Relaxed point defects in Sr4Al6O12Se (I-43m)

Each is one defect in a periodic cell, named by the atoms that it adds and removes. Nearby atoms may have rearranged, and its site needn't be the most stable one. Unless it was free, the lattice is the bulk crystal's, which may come from another functional.

O in place of one Sr atom (Al24O49Se4Sr15, charge -3, atomic moments summing to 0.8 μB), loosely relaxed in r2SCAN:
92
Lattice="-9.318 -9.318 0 -9.318 0 -9.318 0 -9.318 -9.318" pbc="T T T"
Sr -11.118 -10.809 -16.912
O -10.738 -10.792 -14.39
O -7.785 -7.798 -14.21
Al -9.271 -11.648 -13.985
Al -6.964 -9.284 -13.965
Al -9.272 -6.981 -13.959
Se -14.05 -13.888 -13.887
Al -11.632 -9.365 -13.921
O -10.697 -7.945 -13.604
O -7.883 -10.715 -13.532
O -9.702 -12.567 -12.566
O -6.138 -8.952 -12.454
O -12.467 -9.772 -12.444
O -8.988 -6.207 -12.399
Sr -12.087 -12.205 -12.206
Sr -6.51 -6.533 -12.205
Al -9.271 -13.987 -11.648
Al -13.93 -9.277 -11.627
Al -4.66 -9.281 -11.628
Al -9.271 -4.683 -11.628
Sr -16.602 -11.321 -11.324
Sr -7.456 -11.088 -11.085
Sr -11.064 -7.424 -11.143
Sr -11.12 -16.915 -10.812
O -10.74 -14.393 -10.795
O -13.535 -7.797 -10.8
O -4.273 -7.79 -10.823
O -7.79 -4.312 -10.792
O -7.885 -13.535 -10.713
O -10.697 -4.966 -10.69
O -14.384 -10.648 -10.647
O -5.051 -10.65 -10.65
O -12.464 -12.442 -9.771
O -6.213 -6.22 -9.675
Al -11.632 -13.922 -9.367
Al -6.963 -13.964 -9.283
Al -13.929 -11.628 -9.277
Al -4.661 -11.628 -9.282
Se -9.365 -9.309 -9.31
Al -4.685 -6.977 -9.344
Al -13.928 -6.944 -9.299
Al -6.987 -4.706 -9.296
Al -11.615 -4.587 -9.258
O -6.142 -12.451 -8.953
O -3.348 -5.939 -8.996
O -12.446 -6.074 -8.9
O -6 -3.316 -8.9
O -1.758 -8.492 -8.494
O -10.694 -13.607 -7.948
O -14.159 -7.871 -7.871
O -5 -7.911 -7.91
O -7.947 -5.112 -7.902
O -7.781 -14.212 -7.795
O -13.533 -10.798 -7.798
O -4.271 -10.823 -7.791
O -10.765 -4.109 -7.816
Sr -7.48 -7.551 -7.552
Sr -11.064 -11.147 -7.427
Al -9.271 -13.961 -6.981
Al -4.683 -9.344 -6.977
Al -9.336 -4.617 -6.954
Al -13.929 -9.299 -6.944
Sr -2.546 -6.796 -6.798
Sr -6.512 -12.203 -6.534
Sr -12.273 -6.453 -6.452
Sr -6.311 -2.86 -6.399
O -8.988 -12.4 -6.208
O -6.209 -9.677 -6.218
O -12.451 -8.898 -6.069
O -8.755 -3.236 -6.059
O -9.811 -6.034 -6.035
O -3.343 -8.996 -5.942
O -0.437 -5.914 -5.913
O -5.935 -0.495 -5.941
O -7.944 -7.899 -5.115
O -10.699 -10.69 -4.97
Al -9.273 -11.628 -4.686
Al -6.986 -9.295 -4.707
Al -11.614 -9.258 -4.587
Al -9.333 -6.954 -4.618
Se -4.473 -4.651 -4.644
O -7.792 -10.79 -4.314
O -10.761 -7.817 -4.111
O -6.003 -8.9 -3.314
O -0.279 -3.335 -3.336
O -8.752 -6.059 -3.237
O -3.278 -0.411 -3.24
Sr -6.307 -6.395 -2.862
Sr -2.64 -2.737 -2.737
Se -0.382 -0.833 -0.828
O -5.931 -5.939 -0.495
O -3.284 -3.245 -0.414

O in place of one Al atom (Al23O49Se4Sr16, charge -1), loosely relaxed in r2SCAN:
92
Lattice="-9.318 -9.318 0 -9.318 0 -9.318 0 -9.318 -9.318" pbc="T T T"
Sr -11.022 -11.106 -16.763
Sr -16.937 -17.093 -16.749
O -10.753 -10.657 -14.287
O -7.923 -7.961 -14.291
Al -9.317 -6.974 -13.955
Se -13.913 -13.985 -13.9
Al -9.331 -11.645 -13.935
Al -7 -9.4 -13.895
Al -11.661 -9.216 -13.908
O -10.786 -7.771 -13.487
O -7.904 -10.799 -13.398
O -9.951 -12.733 -12.735
O -5.933 -8.839 -12.642
O -8.87 -5.972 -12.608
O -12.581 -9.553 -12.451
Sr -12.197 -12.08 -12.226
Sr -6.449 -6.466 -12.238
Al -9.272 -14.056 -11.808
Al -4.552 -9.276 -11.68
Al -14.086 -9.227 -11.614
Al -9.376 -4.627 -11.619
O -7.676 -13.596 -11.366
Sr -11.003 -16.872 -11.259
Sr -16.85 -11.12 -11.171
Sr -11.285 -7.505 -11.09
O -10.632 -14.469 -10.753
Sr -7.405 -11.345 -10.84
O -4.924 -10.741 -10.842
O -4.156 -7.835 -10.765
O -14.397 -10.71 -10.738
O -13.809 -7.75 -10.689
O -10.818 -5.098 -10.724
O -7.947 -4.212 -10.705
O -6.146 -6.15 -9.764
O -12.432 -12.483 -9.748
Al -11.553 -13.968 -9.376
Se -9.47 -9.24 -9.38
Al -13.937 -11.663 -9.344
Al -4.679 -11.503 -9.271
Al -4.634 -6.952 -9.337
Al -11.732 -4.66 -9.281
Al -6.988 -4.676 -9.332
Al -14.117 -6.972 -9.162
O -7.249 -14.509 -9.07
O -3.272 -5.96 -8.874
O -6.016 -3.293 -8.941
O -6.26 -11.923 -8.76
O -12.689 -6.059 -8.807
O -10.545 -13.575 -7.994
O -3.965 -10.58 -7.958
O -13.582 -10.802 -7.872
O -5.05 -7.844 -7.885
O -10.748 -4.219 -7.915
O -14.479 -7.948 -7.794
O -7.841 -5.034 -7.846
O -7.536 -14.566 -7.579
Sr -11.115 -11.148 -7.606
Sr -7.514 -7.54 -7.65
Al -9.216 -14.065 -6.996
Al -4.587 -9.28 -6.99
Al -9.317 -4.608 -7.001
Al -14.048 -9.402 -6.944
Sr -6.426 -12.237 -6.489
Sr -2.861 -6.43 -6.484
Sr -6.444 -2.966 -6.483
Sr -12.174 -6.511 -6.352
O -0.362 -6.221 -6.187
O -5.971 -9.796 -6.064
O -12.619 -8.97 -6.076
O -9.731 -6.038 -6.112
O -8.929 -3.119 -6.144
O -6.202 -0.517 -6.094
O -8.834 -12.702 -6.011
O -3.213 -8.79 -6.026
O -7.909 -7.969 -5.272
O -10.719 -10.8 -5.199
Al -9.299 -7.056 -4.767
Al -9.319 -11.699 -4.664
Al -11.62 -9.389 -4.723
Al -6.977 -9.338 -4.712
Se -4.573 -4.654 -4.677
O -10.777 -7.905 -4.432
O -7.896 -10.766 -4.273
O -6.191 -8.872 -3.22
O -8.976 -6.315 -3.239
O -0.475 -3.165 -3.169
O -3.076 -0.393 -3.204
Sr -6.508 -6.263 -2.773
Sr -2.957 -2.842 -2.76
O -3.387 -3.303 -0.39
O -6.528 -6.393 -0.15
Se -0.027 -0.075 -0.065

O in place of one Al atom (Al23O49Se4Sr16, charge -3), loosely relaxed in r2SCAN:
92
Lattice="-9.318 -9.318 0 -9.318 0 -9.318 0 -9.318 -9.318" pbc="T T T"
Sr -16.74 -16.733 -16.922
Sr -11.001 -11.105 -16.946
O -10.663 -10.567 -14.603
O -7.964 -7.85 -14.335
Al -9.37 -11.606 -14.052
Se -13.955 -14.091 -13.996
Al -11.661 -9.288 -13.958
Al -7.075 -9.307 -13.958
Al -9.401 -6.981 -13.848
O -7.92 -10.775 -13.539
O -10.726 -7.972 -13.295
O -10.062 -12.648 -12.849
O -12.627 -9.951 -12.667
O -6.056 -8.869 -12.605
O -8.893 -6.06 -12.431
Sr -6.451 -6.469 -12.254
Sr -12.328 -12.302 -12.152
Al -9.377 -13.919 -11.847
Al -13.946 -9.37 -11.674
Al -4.635 -9.267 -11.682
Al -9.311 -4.574 -11.608
O -7.815 -13.466 -11.358
Sr -11.087 -16.759 -11.214
Sr -16.86 -10.963 -11.152
O -4.902 -10.756 -10.856
Sr -10.996 -7.463 -10.92
O -10.755 -14.297 -10.797
Sr -7.378 -11.281 -10.831
O -4.269 -7.815 -10.795
O -14.418 -10.802 -10.743
O -13.306 -8.097 -10.682
O -10.76 -4.958 -10.727
O -7.885 -4.098 -10.722
O -15.813 -7.17 -9.894
O -6.104 -6.042 -9.811
O -12.523 -12.514 -9.649
Se -9.369 -18.592 -9.41
Al -13.913 -7.12 -9.358
Al -4.678 -6.942 -9.351
Al -11.602 -13.963 -9.321
Al -13.985 -11.639 -9.273
Al -4.651 -11.463 -9.261
Al -11.701 -4.673 -9.287
Al -6.992 -4.624 -9.324
Se -9.37 -9.354 -9.193
O -12.403 -6.231 -8.953
O -3.237 -6.055 -8.952
O -6.233 -11.898 -8.818
O -6.062 -3.251 -8.799
O -3.945 -10.446 -8.012
O -10.727 -13.65 -7.857
O -5.103 -7.785 -7.879
O -7.92 -5.124 -7.939
O -10.78 -4.251 -7.868
O -13.595 -10.735 -7.841
O -14.255 -7.802 -7.777
Sr -11.114 -11.21 -7.453
Sr -7.544 -7.57 -7.538
O -7.796 -14.493 -7.303
Al -4.619 -9.228 -6.973
Al -9.323 -4.661 -7.013
Al -14.01 -9.3 -6.948
Al -9.356 -14.032 -6.805
Sr -6.619 -12.474 -6.638
Sr -12.193 -6.527 -6.496
Sr -3.006 -6.303 -6.471
Sr -6.461 -2.805 -6.383
O -8.886 -3.189 -6.176
O -9.074 -12.449 -6.094
O -6.049 -9.753 -6.126
O -9.717 -6.109 -6.141
O -6.168 -0.371 -6.099
O -12.589 -8.936 -6.042
O -3.304 -8.665 -5.96
O -0.723 -5.981 -5.795
O -7.864 -7.889 -5.136
O -10.821 -10.761 -5.037
Al -6.924 -9.301 -4.685
Al -9.312 -7.021 -4.716
Se -4.619 -4.483 -4.654
Al -9.351 -11.583 -4.63
Al -11.66 -9.313 -4.65
O -10.769 -7.876 -4.345
O -7.933 -10.661 -4.231
O -6.065 -8.899 -3.221
O -9.074 -6.186 -3.229
O -0.419 -3.144 -3.179
O -3.14 -0.321 -3.16
Sr -6.598 -6.112 -2.723
Sr -2.898 -2.788 -2.735
O -5.732 -5.828 -0.46
O -3.326 -3.258 -0.307

O in place of one Al atom (Al23O49Se4Sr16, charge -2, atomic moments summing to 0.8 μB), loosely relaxed in r2SCAN:
92
Lattice="-9.318 -9.318 0 -9.318 0 -9.318 0 -9.318 -9.318" pbc="T T T"
Sr -11.036 -11.044 -16.875
Sr -16.834 -16.8 -16.796
O -10.662 -10.584 -14.521
O -7.944 -7.872 -14.29
Al -9.348 -11.611 -13.995
Al -11.66 -9.273 -13.954
Se -13.97 -14.032 -13.932
Al -7.048 -9.336 -13.946
Al -9.381 -6.972 -13.866
O -7.908 -10.771 -13.463
O -10.768 -7.897 -13.356
O -10.035 -12.627 -12.765
O -12.611 -9.839 -12.606
O -5.979 -8.881 -12.644
O -8.885 -6.049 -12.461
Sr -6.451 -6.497 -12.242
Sr -12.301 -12.228 -12.14
Al -9.377 -13.954 -11.821
Al -13.981 -9.324 -11.652
Al -4.601 -9.289 -11.664
Al -9.324 -4.588 -11.616
O -7.793 -13.516 -11.365
Sr -11.069 -16.797 -11.231
Sr -16.866 -11.013 -11.136
Sr -11.036 -7.501 -10.963
Sr -7.409 -11.318 -10.904
O -10.759 -14.349 -10.79
O -14.415 -10.782 -10.757
O -4.936 -10.767 -10.832
O -4.243 -7.832 -10.776
O -10.766 -5.02 -10.739
O -7.905 -4.122 -10.714
O -13.426 -8.016 -10.64
O -6.14 -6.092 -9.789
O -12.484 -12.484 -9.649
Se -9.346 -18.56 -9.367
Al -11.601 -13.966 -9.325
Al -13.964 -11.624 -9.294
Al -4.666 -11.562 -9.289
Se -9.354 -9.36 -9.26
Al -13.853 -7.036 -9.274
Al -4.681 -6.954 -9.34
Al -11.649 -4.671 -9.275
Al -6.984 -4.633 -9.328
O -3.28 -6.016 -8.914
O -6.036 -3.253 -8.854
O -6.245 -12.088 -8.846
O -12.356 -6.216 -8.849
O -4.049 -10.584 -7.972
O -10.658 -13.644 -7.905
O -13.59 -10.7 -7.868
O -5.101 -7.842 -7.891
O -7.869 -5.068 -7.89
O -10.712 -4.144 -7.91
O -14.36 -7.79 -7.796
Sr -7.528 -7.522 -7.563
Sr -11.099 -11.225 -7.511
O -7.709 -14.504 -7.336
Al -14.068 -9.295 -6.96
Al -4.642 -9.279 -6.979
Al -9.307 -4.62 -7.006
Al -9.291 -14.027 -6.86
Sr -6.578 -12.428 -6.585
Sr -2.933 -6.376 -6.489
Sr -6.466 -2.846 -6.45
Sr -12.2 -6.532 -6.378
O -9.739 -6.082 -6.166
O -6.244 -0.394 -6.151
O -9.027 -12.478 -6.076
O -6.059 -9.774 -6.089
O -8.864 -3.188 -6.112
O -12.716 -8.908 -5.971
O -3.262 -8.757 -6.03
O -0.611 -6.048 -5.913
O -10.826 -10.753 -5.103
O -7.865 -7.858 -5.15
Al -9.338 -7.018 -4.753
Al -11.692 -9.333 -4.657
Al -6.958 -9.287 -4.671
Se -4.597 -4.549 -4.704
Al -9.369 -11.583 -4.637
O -10.804 -7.875 -4.405
O -7.971 -10.638 -4.202
O -9.098 -6.203 -3.256
O -6.098 -8.846 -3.207
O -0.448 -3.153 -3.186
O -3.088 -0.359 -3.12
Sr -6.609 -6.141 -2.881
Sr -2.916 -2.844 -2.757
O -5.594 -5.707 -0.579
O -6.621 -6.711 -0.491
O -3.353 -3.333 -0.36

Se in place of one Sr atom (Al24O48Se5Sr15, charge +2), loosely relaxed in r2SCAN:
92
Lattice="-9.318 -9.318 0 -9.318 0 -9.318 0 -9.318 -9.318" pbc="T T T"
Se -17.878 -17.857 -17.852
Sr -11.279 -11.271 -16.673
Se -16.585 -16.599 -16.596
O -7.857 -7.83 -14.665
O -10.86 -10.869 -14.335
Se -13.948 -13.944 -13.95
Al -9.337 -11.637 -13.982
Al -11.637 -9.35 -13.978
Al -6.985 -9.307 -14.032
Al -9.335 -6.973 -14.026
O -7.985 -10.634 -13.559
O -10.65 -7.988 -13.552
O -6.121 -8.805 -12.61
O -8.82 -6.126 -12.598
O -9.658 -12.541 -12.538
O -12.541 -9.686 -12.539
Sr -12.139 -12.154 -12.156
Sr -6.4 -6.396 -12.107
Al -4.724 -9.334 -11.685
Al -9.329 -4.716 -11.684
Al -9.339 -13.992 -11.641
Al -13.984 -9.335 -11.646
Sr -11.293 -16.687 -11.29
Sr -16.672 -11.285 -11.29
Sr -7.636 -11.135 -11.122
Sr -11.116 -7.619 -11.119
O -10.866 -14.353 -10.879
O -14.35 -10.834 -10.84
O -5.163 -10.779 -10.795
O -4.301 -7.902 -10.761
O -10.769 -5.145 -10.788
O -7.888 -4.298 -10.773
O -13.562 -7.944 -10.698
O -7.991 -13.567 -10.636
O -12.557 -12.559 -9.706
O -6.055 -6.057 -9.689
Al -11.639 -13.987 -9.359
Al -4.714 -11.678 -9.356
Al -11.673 -4.703 -9.353
Al -6.992 -14.02 -9.302
Al -13.982 -11.644 -9.341
Se -9.283 -9.277 -9.283
Al -14.003 -6.986 -9.328
Al -4.644 -6.995 -9.307
Al -6.995 -4.646 -9.31
O -3.154 -6.152 -8.952
O -6.152 -3.158 -8.953
O -12.571 -6.123 -8.851
O -6.126 -12.587 -8.833
O -10.646 -13.54 -8.009
O -13.539 -10.692 -7.96
O -4.278 -10.756 -7.927
O -14.554 -7.871 -7.864
O -7.866 -5.043 -7.859
O -10.762 -4.27 -7.917
O -7.848 -14.612 -7.813
O -5.039 -7.854 -7.846
Sr -11.107 -11.123 -7.609
Sr -7.493 -7.49 -7.513
Al -9.34 -14.009 -6.982
Al -13.997 -9.336 -6.989
Al -4.643 -9.322 -6.999
Al -9.321 -4.64 -6.996
Sr -2.932 -6.495 -6.482
Sr -6.483 -2.9 -6.489
Sr -6.42 -12.132 -6.414
Sr -12.13 -6.429 -6.43
O -8.848 -12.574 -6.131
O -6.049 -9.726 -6.061
O -3.158 -8.966 -6.145
O -12.571 -8.849 -6.122
O -9.724 -6.045 -6.053
O -8.95 -3.155 -6.148
O -6.044 -0.517 -6.058
O -0.571 -6.018 -6.03
O -10.797 -10.801 -5.121
O -7.856 -7.858 -5.072
Al -9.341 -11.678 -4.707
Al -11.674 -9.344 -4.702
Al -6.994 -9.313 -4.661
Al -9.307 -6.993 -4.655
Se -4.712 -4.692 -4.681
O -7.908 -10.758 -4.294
O -10.748 -7.915 -4.285
O -6.147 -8.954 -3.175
O -8.934 -6.149 -3.168
O -0.407 -3.242 -3.237
O -3.243 -0.408 -3.232
Sr -6.472 -6.492 -2.885
Sr -2.903 -2.905 -2.929
O -6.056 -6.056 -0.491
O -3.25 -3.246 -0.448

Se in place of one Sr atom (Al24O48Se5Sr15, charge -2), loosely relaxed in r2SCAN:
92
Lattice="-9.318 -9.318 0 -9.318 0 -9.318 0 -9.318 -9.318" pbc="T T T"
Se -18.19 -18.2 -18.204
Sr -11.051 -11.05 -16.774
O -10.704 -10.705 -14.353
O -7.83 -7.828 -14.185
Al -9.279 -11.633 -13.962
Al -11.633 -9.28 -13.962
Se -13.923 -13.923 -13.92
Al -6.953 -9.282 -13.936
Al -9.285 -6.953 -13.936
O -7.83 -10.767 -13.553
O -10.769 -7.831 -13.552
O -9.731 -12.554 -12.553
O -12.555 -9.734 -12.555
O -6.141 -8.918 -12.414
O -8.921 -6.14 -12.415
Sr -6.49 -6.486 -12.255
Sr -12.151 -12.153 -12.15
Al -9.281 -13.964 -11.633
Al -13.963 -9.281 -11.633
Al -4.638 -9.291 -11.631
Al -9.291 -4.636 -11.631
Sr -11.052 -16.781 -11.055
Sr -7.438 -11.079 -11.077
Sr -16.779 -11.049 -11.053
Sr -11.078 -7.434 -11.077
O -7.837 -13.553 -10.762
O -13.552 -7.833 -10.767
O -4.167 -7.845 -10.772
O -7.841 -4.165 -10.778
O -10.711 -14.357 -10.71
O -14.355 -10.708 -10.706
O -5.026 -10.699 -10.701
O -10.693 -5.027 -10.693
O -6.081 -6.081 -9.751
O -12.553 -12.553 -9.73
Al -11.633 -13.964 -9.28
Al -6.953 -13.938 -9.283
Al -13.963 -11.634 -9.279
Al -4.636 -11.632 -9.295
Se -9.325 -9.323 -9.323
Al -13.937 -6.954 -9.285
Al -4.646 -6.985 -9.329
Al -11.631 -4.635 -9.293
Al -6.985 -4.645 -9.332
O -6.139 -12.416 -8.921
O -12.416 -6.139 -8.922
O -3.212 -6.093 -8.87
O -6.093 -3.212 -8.872
O -5.102 -7.935 -7.932
O -7.941 -5.101 -7.94
O -7.823 -14.186 -7.824
O -10.762 -13.552 -7.837
O -13.554 -10.765 -7.833
O -4.166 -10.775 -7.847
O -14.185 -7.826 -7.828
O -10.78 -4.165 -7.841
Sr -7.533 -7.528 -7.535
Sr -11.079 -11.079 -7.439
Al -9.282 -13.937 -6.954
Al -13.936 -9.281 -6.954
Al -4.645 -9.333 -6.985
Al -9.334 -4.644 -6.985
Sr -6.487 -12.259 -6.488
Sr -12.257 -6.485 -6.489
Sr -2.773 -6.41 -6.407
Sr -6.41 -2.769 -6.409
O -8.92 -12.415 -6.14
O -6.077 -9.758 -6.078
O -12.413 -8.918 -6.142
O -3.208 -8.876 -6.096
O -9.754 -6.079 -6.08
O -8.875 -3.21 -6.095
O -0.468 -5.902 -5.903
O -5.9 -0.464 -5.9
O -7.93 -7.931 -5.104
O -10.706 -10.705 -5.026
Se -4.675 -4.673 -4.674
Al -9.295 -11.632 -4.638
Al -11.631 -9.293 -4.639
Al -6.985 -9.331 -4.647
Al -9.329 -6.985 -4.647
O -7.851 -10.77 -4.167
O -10.769 -7.849 -4.168
O -0.463 -3.333 -3.332
O -3.332 -0.458 -3.332
O -6.095 -8.876 -3.21
O -8.874 -6.095 -3.211
Sr -2.867 -2.863 -2.872
Sr -6.41 -6.412 -2.773
Se -0.965 -0.965 -0.958
O -5.903 -5.903 -0.469
O -3.332 -3.333 -0.468

Se in place of one Sr atom (Al24O48Se5Sr15, charge -4), loosely relaxed in r2SCAN:
92
Lattice="-9.318 -9.318 0 -9.318 0 -9.318 0 -9.318 -9.318" pbc="T T T"
Sr -10.934 -10.82 -16.973
O -10.769 -10.791 -14.369
O -7.757 -7.722 -14.182
Al -9.274 -11.621 -14.001
Al -9.285 -6.951 -13.95
Se -13.984 -13.884 -13.887
Al -11.637 -9.328 -13.939
Al -6.96 -9.226 -13.943
O -10.721 -7.904 -13.574
O -7.894 -10.669 -13.548
O -9.649 -12.588 -12.588
O -12.458 -9.76 -12.44
O -6.143 -8.905 -12.408
O -8.987 -6.308 -12.304
Sr -12.054 -12.198 -12.199
Sr -6.534 -6.491 -12.23
Al -9.275 -4.718 -11.662
Al -9.277 -14.001 -11.622
Al -13.932 -9.281 -11.637
Al -4.639 -9.276 -11.62
Sr -16.66 -11.292 -11.298
Sr -7.438 -11.097 -11.096
Sr -11.044 -7.437 -11.132
Sr -10.934 -16.978 -10.834
O -10.774 -14.371 -10.796
O -13.581 -7.78 -10.82
O -4.127 -7.847 -10.751
O -7.772 -4.328 -10.846
O -7.898 -13.549 -10.668
O -5.058 -10.654 -10.658
O -10.706 -4.977 -10.719
O -14.382 -10.64 -10.642
O -12.454 -12.434 -9.76
O -6.188 -6.23 -9.723
Al -11.638 -13.938 -9.331
Al -13.931 -11.635 -9.283
Al -4.64 -11.619 -9.282
Se -9.33 -9.327 -9.328
Al -4.656 -6.978 -9.333
Al -13.914 -6.939 -9.296
Al -6.98 -4.72 -9.338
Al -11.62 -4.606 -9.288
Al -6.96 -13.942 -9.228
O -6.147 -12.403 -8.911
O -12.392 -6.13 -8.915
O -3.424 -5.866 -8.877
O -6.022 -3.309 -8.931
Se -0.615 -7.986 -8.001
O -10.718 -13.574 -7.909
O -4.127 -10.75 -7.853
O -14.145 -7.873 -7.877
O -5.05 -7.924 -7.926
O -7.952 -5.115 -7.942
O -13.58 -10.816 -7.783
O -10.767 -4.141 -7.837
O -7.752 -14.182 -7.721
Sr -7.476 -7.562 -7.571
Sr -11.043 -11.132 -7.446
Al -9.283 -13.952 -6.954
Al -4.654 -9.333 -6.983
Al -9.325 -4.608 -6.977
Al -13.915 -9.292 -6.941
Sr -6.534 -12.228 -6.494
Sr -12.228 -6.462 -6.467
Sr -2.682 -6.504 -6.507
Sr -6.325 -2.784 -6.429
O -8.986 -12.303 -6.313
O -6.183 -9.724 -6.229
O -12.396 -8.908 -6.131
O -8.783 -3.183 -6.114
O -9.765 -6.009 -6.014
O -3.414 -8.881 -5.877
O -5.899 -0.447 -5.894
O -0.481 -5.651 -5.653
O -7.944 -7.932 -5.123
O -10.713 -10.722 -4.983
Al -9.278 -11.66 -4.725
Al -6.979 -9.333 -4.725
Al -11.619 -9.286 -4.611
Al -9.32 -6.972 -4.615
Se -4.668 -4.637 -4.641
O -7.779 -10.837 -4.333
O -10.758 -7.839 -4.148
O -0.284 -3.499 -3.502
O -3.368 -0.452 -3.35
O -6.025 -8.93 -3.31
O -8.783 -6.112 -3.186
Sr -6.325 -6.426 -2.787
Sr -2.651 -2.795 -2.799
Se -0.647 -1.201 -1.194
O -5.898 -5.89 -0.45
O -3.377 -3.355 -0.462

Se in place of one Sr atom (Al24O48Se5Sr15, charge +1, atomic moments summing to 0.7 μB), relaxed in r2SCAN:
92
Lattice="-9.318 -9.318 0 -9.318 0 -9.318 0 -9.318 -9.318" pbc="T T T"
Se -9.072 -9.072 -17.904
Se -17.053 -17.052 -16.633
Sr -11.243 -11.243 -16.63
O -8.056 -8.055 -14.816
O -10.764 -10.765 -14.305
Se -13.876 -13.879 -14.004
Al -6.945 -9.362 -14.043
Al -9.363 -6.945 -14.042
Al -9.307 -11.644 -13.94
Al -11.644 -9.308 -13.939
O -7.886 -10.716 -13.531
O -10.716 -7.887 -13.53
O -6.112 -8.693 -12.681
O -8.693 -6.111 -12.68
O -9.687 -12.527 -12.497
O -12.528 -9.69 -12.497
Sr -12.151 -12.153 -12.158
Sr -6.278 -6.278 -12.092
Al -4.741 -9.253 -11.708
Al -9.251 -4.74 -11.709
Al -9.321 -14 -11.644
Al -14 -9.323 -11.644
Sr -11.231 -16.745 -11.201
Sr -16.742 -11.227 -11.203
Sr -7.606 -11.184 -11.04
Sr -11.186 -7.601 -11.041
O -10.808 -14.399 -10.82
O -14.397 -10.806 -10.814
O -5.172 -10.681 -10.808
O -4.314 -7.819 -10.792
O -10.676 -5.17 -10.805
O -7.816 -4.311 -10.795
O -7.934 -13.597 -10.691
O -13.603 -7.928 -10.7
O -12.625 -12.626 -9.763
O -6.043 -6.042 -9.638
Al -4.649 -11.624 -9.419
Al -11.624 -4.648 -9.419
Al -11.647 -13.994 -9.339
Al -6.975 -14.005 -9.291
Al -13.992 -11.648 -9.336
Se -9.317 -9.317 -9.277
Al -14.005 -6.975 -9.294
Al -4.636 -6.992 -9.284
Al -6.993 -4.634 -9.285
O -6.063 -12.538 -8.973
O -12.537 -6.064 -8.979
O -3.139 -6.173 -8.915
O -6.172 -3.139 -8.914
O -10.715 -13.517 -7.959
O -13.514 -10.718 -7.955
O -4.216 -10.733 -7.97
O -10.738 -4.219 -7.965
O -7.887 -5.043 -7.852
O -7.807 -14.281 -7.789
O -5.044 -7.883 -7.848
O -14.274 -7.81 -7.794
Sr -11.1 -11.103 -7.483
Sr -7.508 -7.505 -7.547
Al -9.318 -13.94 -7.005
Al -4.656 -9.352 -6.992
Al -13.938 -9.318 -7.004
Al -9.353 -4.656 -6.991
Sr -6.485 -12.245 -6.535
Sr -12.243 -6.484 -6.539
Sr -2.928 -6.475 -6.449
Sr -6.475 -2.927 -6.449
O -8.937 -12.486 -6.108
O -6.084 -9.793 -6.097
O -3.206 -8.958 -6.088
O -12.486 -8.934 -6.105
O -9.789 -6.086 -6.096
O -0.543 -5.985 -6.055
O -8.958 -3.206 -6.089
O -5.984 -0.541 -6.056
O -7.866 -7.869 -5.126
O -10.832 -10.832 -4.979
Al -6.992 -9.315 -4.683
Al -9.311 -6.993 -4.682
Se -4.68 -4.678 -4.701
Al -9.331 -11.652 -4.643
Al -11.651 -9.33 -4.641
O -7.936 -10.705 -4.21
O -10.7 -7.938 -4.206
O -6.119 -8.908 -3.224
O -8.9 -6.116 -3.225
O -0.365 -3.252 -3.197
O -3.251 -0.364 -3.195
Sr -2.87 -2.869 -3.014
Sr -6.438 -6.445 -2.865
O -3.19 -3.191 -0.554
O -6.074 -6.073 -0.479

Se in place of one Sr atom (Al24O48Se5Sr15, charge -1, atomic moments summing to 0.6 μB), loosely relaxed in r2SCAN:
92
Lattice="-9.318 -9.318 0 -9.318 0 -9.318 0 -9.318 -9.318" pbc="T T T"
Sr -11.3 -11.295 -16.645
O -10.725 -10.721 -14.377
O -7.836 -7.84 -14.209
Al -11.636 -9.294 -13.963
Al -6.962 -9.295 -13.979
Al -9.284 -6.958 -13.965
Se -13.897 -13.888 -13.945
Al -9.302 -11.635 -13.948
O -7.852 -10.763 -13.567
O -10.765 -7.84 -13.59
O -9.736 -12.483 -12.49
O -12.487 -9.716 -12.506
O -6.077 -8.931 -12.501
O -8.926 -6.116 -12.458
Sr -6.483 -6.504 -12.254
Sr -12.161 -12.146 -12.081
Al -9.317 -13.937 -11.621
Al -13.931 -9.304 -11.621
Al -4.642 -9.312 -11.618
Al -9.315 -4.654 -11.617
Sr -11.178 -16.74 -11.146
Sr -16.719 -11.171 -11.14
Sr -7.489 -11.111 -11.123
Sr -11.096 -7.492 -11.137
O -10.771 -5.052 -10.753
O -10.771 -14.355 -10.744
O -7.89 -13.529 -10.728
O -14.326 -10.767 -10.749
O -5.06 -10.751 -10.741
O -13.515 -7.878 -10.731
O -4.232 -7.871 -10.727
O -7.893 -4.214 -10.71
O -6.063 -6.054 -9.756
O -12.564 -12.573 -9.679
Al -11.633 -13.982 -9.27
Al -6.981 -14.023 -9.306
Al -13.967 -11.631 -9.27
Al -4.616 -11.639 -9.323
Se -9.325 -9.322 -9.326
Al -14.018 -6.978 -9.306
Al -4.659 -6.974 -9.294
Al -11.641 -4.61 -9.323
Al -6.977 -4.647 -9.293
O -5.98 -12.624 -8.965
O -3.187 -6.127 -8.863
O -12.631 -5.966 -8.943
O -6.122 -3.174 -8.878
O -10.733 -13.546 -7.856
O -13.522 -10.735 -7.857
O -5.125 -7.888 -7.881
O -7.867 -5.101 -7.86
O -10.749 -4.285 -7.861
O -7.818 -14.185 -7.818
O -4.3 -10.767 -7.846
O -14.183 -7.832 -7.828
Sr -11.096 -11.115 -7.466
Sr -7.557 -7.55 -7.504
Al -9.278 -13.946 -6.952
Al -13.961 -9.291 -6.952
Al -4.709 -9.315 -6.969
Al -9.314 -4.705 -6.967
Sr -6.475 -12.277 -6.561
Sr -12.29 -6.485 -6.546
Sr -2.804 -6.437 -6.387
Sr -6.452 -2.836 -6.395
O -8.908 -12.45 -6.091
O -6.164 -9.752 -6.114
O -3.264 -8.92 -6.069
O -9.752 -6.173 -6.133
O -12.499 -8.905 -6.046
O -8.927 -3.271 -6.046
O -5.975 -0.512 -5.982
O -0.487 -5.932 -5.94
O -10.789 -10.785 -5.013
O -7.837 -7.836 -5.034
Al -9.313 -6.98 -4.652
Al -9.315 -11.626 -4.626
Al -11.63 -9.316 -4.612
Al -6.983 -9.31 -4.643
Se -4.646 -4.648 -4.637
O -7.927 -10.686 -4.157
O -10.691 -7.919 -4.168
O -8.914 -6.023 -3.252
O -6.032 -8.912 -3.237
O -0.396 -3.231 -3.209
O -3.188 -0.396 -3.162
Sr -6.461 -6.453 -2.903
Sr -2.821 -2.838 -2.875
O -6.112 -6.114 -0.531
O -3.087 -3.081 -0.374
Se -0.548 -0.567 -0.419
Se -8.261 -8.27 -0.171
